Relaxed structures: F-43m GaSb(110) on Fm-3m RbI(110)

3 cells of GaSb(110) on 2 of RbI(110), with [1-1-2] along [001]; the film is strained by −2.2% and −2.2% in the plane and +1.6% along its normal. The learned potential PET-MAD placed the film on the substrate, for up to three pairs of terminations. DFT then relaxed up to 6 Å on each side of the interface, with the rest of the substrate held and the rest of the film rigid, and the same atoms of each slab alone.

The interface (33 Ga, 14 I, 14 Rb and 33 Sb atoms), relaxed in r2SCAN+rVV10:
94
Lattice="0 7.3152 0 -10.3452 0 0 0 0 56" pbc="T T F"
I -5.172 3.662 7.502
I 0.001 3.662 7.502
Rb -10.344 0 7.577
Rb -5.171 0 7.577
I -7.76 0.004 10.017
I -2.588 0.004 10.017
Rb -7.756 3.661 10.027
Rb -2.583 3.661 10.027
Rb -5.173 0 12.648
Rb 0 0 12.648
I -5.173 3.658 12.648
I 0 3.658 12.648
I -7.759 0 15.235
I -2.586 0 15.235
Rb -7.759 3.658 15.235
Rb -2.586 3.658 15.235
Rb -5.173 0 17.821
Rb 0 0 17.821
I -5.173 3.658 17.821
I 0 3.658 17.821
I -7.744 0.007 20.384
Rb -2.541 3.639 20.419
I -2.602 7.27 20.404
Rb -7.81 3.688 20.459
I -5.162 3.289 22.645
Rb -10.341 0.402 22.758
Rb -5.19 6.988 23.098
I -9.987 4.003 23.7
Sb -3.097 2.395 25.947
Sb -6.56 4.905 26.014
Sb -10 7.303 26.162
Ga -9.15 4.848 26.397
Ga -5.58 2.603 26.706
Ga -2.158 0.134 26.823
Ga -2.391 3.356 28.359
Sb -10.125 3.469 28.425
Ga -5.906 5.843 28.395
Ga -9.29 1.002 28.471
Sb -6.674 1.04 28.501
Sb -3.28 5.833 28.514
Sb -3.215 2.247 30.626
Ga -9.303 4.648 30.644
Sb -6.692 4.7 30.641
Ga -5.823 2.237 30.686
Sb -10.129 7.124 30.656
Ga -2.394 7.082 30.67
Ga -9.291 0.991 32.845
Sb -6.684 1.021 32.845
Ga -2.395 3.429 32.845
Sb -10.133 3.459 32.845
Ga -5.843 5.868 32.845
Sb -3.236 5.898 32.845
Ga -5.843 2.21 35.039
Sb -3.236 2.24 35.039
Ga -9.291 4.649 35.039
Sb -6.684 4.678 35.039
Sb -10.133 7.117 35.039
Ga -2.395 7.087 35.039
Ga -9.291 0.991 37.233
Sb -6.684 1.021 37.233
Ga -2.395 3.429 37.233
Sb -10.133 3.459 37.233
Ga -5.843 5.868 37.233
Sb -3.236 5.898 37.233
Ga -5.843 2.21 39.426
Sb -3.236 2.24 39.427
Ga -9.291 4.649 39.426
Sb -6.684 4.678 39.427
Sb -10.133 7.117 39.427
Ga -2.395 7.087 39.426
Ga -9.291 0.991 41.62
Sb -6.684 1.021 41.62
Ga -2.395 3.429 41.62
Sb -10.133 3.459 41.62
Ga -5.843 5.868 41.62
Sb -3.236 5.898 41.62
Ga -5.828 2.222 43.79
Sb -3.216 2.26 43.838
Ga -9.277 4.66 43.79
Sb -6.664 4.698 43.838
Sb -10.112 7.137 43.838
Ga -2.38 7.099 43.79
Sb -6.685 1.013 45.958
Sb -10.134 3.452 45.958
Sb -3.237 5.89 45.958
Ga -9.305 0.967 46.11
Ga -2.408 3.405 46.11
Ga -5.857 5.843 46.11
Ga -2.122 0.155 47.696
Ga -5.571 2.593 47.696
Ga -9.019 5.031 47.696
Sb -3.1 2.429 48.494
Sb -6.549 4.867 48.494
Sb -9.997 7.306 48.494

The strained slab of F-43m GaSb(110) alone (33 Ga and 33 Sb atoms), relaxed in r2SCAN+rVV10:
66
Lattice="0 7.3152 0 -10.3452 0 0 0 0 35.84" pbc="T T F"
Sb -3.099 2.437 6.66
Sb -6.548 4.875 6.66
Sb -9.997 7.314 6.661
Ga -2.127 0.154 7.447
Ga -5.575 2.593 7.447
Ga -9.024 5.031 7.447
Ga -9.307 0.962 9.051
Ga -2.41 3.401 9.051
Ga -5.859 5.839 9.051
Sb -6.689 1.01 9.193
Sb -10.137 3.448 9.194
Sb -3.241 5.886 9.194
Sb -3.221 2.261 11.312
Sb -6.669 4.699 11.312
Sb -10.117 7.138 11.312
Ga -5.832 2.224 11.369
Ga -9.28 4.663 11.369
Ga -2.383 7.101 11.369
Ga -9.292 0.992 13.533
Sb -6.684 1.022 13.533
Ga -2.395 3.43 13.533
Sb -10.133 3.46 13.533
Ga -5.843 5.869 13.533
Sb -3.236 5.898 13.533
Ga -5.843 2.211 15.727
Sb -3.236 2.241 15.727
Ga -9.292 4.649 15.727
Sb -6.684 4.679 15.727
Sb -10.133 7.118 15.727
Ga -2.395 7.088 15.727
Ga -9.292 0.992 17.92
Sb -6.684 1.022 17.921
Ga -2.395 3.43 17.92
Sb -10.133 3.46 17.921
Ga -5.843 5.869 17.92
Sb -3.236 5.898 17.921
Ga -5.843 2.211 20.114
Sb -3.236 2.241 20.115
Ga -9.292 4.649 20.114
Sb -6.684 4.679 20.115
Sb -10.133 7.118 20.115
Ga -2.395 7.088 20.114
Ga -9.292 0.992 22.308
Sb -6.684 1.022 22.308
Ga -2.395 3.43 22.308
Sb -10.133 3.46 22.308
Ga -5.843 5.869 22.308
Sb -3.236 5.898 22.308
Ga -5.829 2.223 24.478
Sb -3.216 2.26 24.526
Ga -9.277 4.661 24.478
Sb -6.664 4.699 24.526
Sb -10.113 7.137 24.526
Ga -2.38 7.099 24.478
Sb -6.686 1.014 26.646
Sb -10.134 3.452 26.646
Sb -3.237 5.891 26.646
Ga -9.306 0.967 26.798
Ga -2.409 3.406 26.798
Ga -5.857 5.844 26.798
Ga -2.122 0.155 28.384
Ga -5.571 2.594 28.384
Ga -9.019 5.032 28.384
Sb -3.101 2.43 29.182
Sb -6.549 4.868 29.182
Sb -9.998 7.306 29.182
